Relaxed structures from a DFT study of a free-standing (100) film of 8 cation layers cut from tetragonal (P42/nmc) Hf0.5Zr0.5O2; indexed on a 3.6 × 3.6 × 5.2 Å cell, Hf and Zr in alternate planes, at -1.5% biaxial strain, bare

They can include metastable forms, forms that only their symmetry keeps from distorting, and reference structures, such as a clean host or a free molecule. Many lattices were held, and may come from another functional. Learned potentials proposed many of the starting structures, and made any amorphous part.

A bulk crystal (Hf0.5Zr0.5O2), relaxed in r2SCAN+rVV10 with the lattice of the film's plane held:
{"group": "P2/c", "cell": {"a": 5.056, "b": 5.103, "c": 5.057, "beta": 91.56}, "sites": [["Hf", "2e", 0, 0.2469, 0.75], ["O", "4g", 0.2488, 0.0457, 0.502], ["O", "4g", 0.2493, 0.4574, 0.9958], ["Zr", "2f", 0.5, 0.2498, 0.25]]}

A film (8 Hf, 32 O and 8 Zr atoms), relaxed in r2SCAN+rVV10:
48
Lattice="5.1028 0 0 0 7.0527 0 0 0 27.2" pbc="T T F"
O 0.297 1.741 6.995
O 0.313 5.316 6.999
O 2.731 1.751 7.062
O 2.735 5.308 7.078
Hf 1.456 0.012 7.392
Zr 1.455 3.518 7.366
Hf 4.055 1.76 8.595
Zr 4.068 5.298 8.596
O 0.081 3.512 8.834
O 0.106 0.02 8.881
O 2.71 0.021 8.975
O 2.69 3.51 8.976
O 3.67 1.784 10.74
O 3.643 5.275 10.747
O 1.136 5.272 10.842
O 1.169 1.783 10.87
Hf 2.214 3.535 11.059
Zr 2.187 7.046 11.053
Zr 4.854 1.773 12.431
Hf 4.83 5.283 12.422
O 0.775 7.036 12.621
O 0.816 3.547 12.652
O 3.412 3.543 12.7
O 3.381 7.04 12.709
O 1.735 1.746 14.546
O 4.243 1.751 14.499
O 4.273 5.306 14.49
O 1.777 5.309 14.578
Hf 2.825 0.01 14.777
Zr 2.8 3.52 14.768
Hf 0.338 1.758 16.14
Zr 0.365 5.3 16.145
O 1.382 3.51 16.329
O 1.416 0.021 16.356
O 4.011 0.019 16.452
O 3.985 3.509 16.46
O 4.966 1.783 18.224
O 4.946 5.273 18.224
O 2.447 5.274 18.319
O 2.472 1.781 18.367
Hf 3.6 3.533 18.604
Zr 3.587 7.047 18.605
Zr 1.097 1.775 19.834
Hf 1.097 5.281 19.807
O 4.924 3.543 20.137
O 4.92 7.037 20.123
O 2.255 3.553 20.205
O 2.239 7.029 20.201
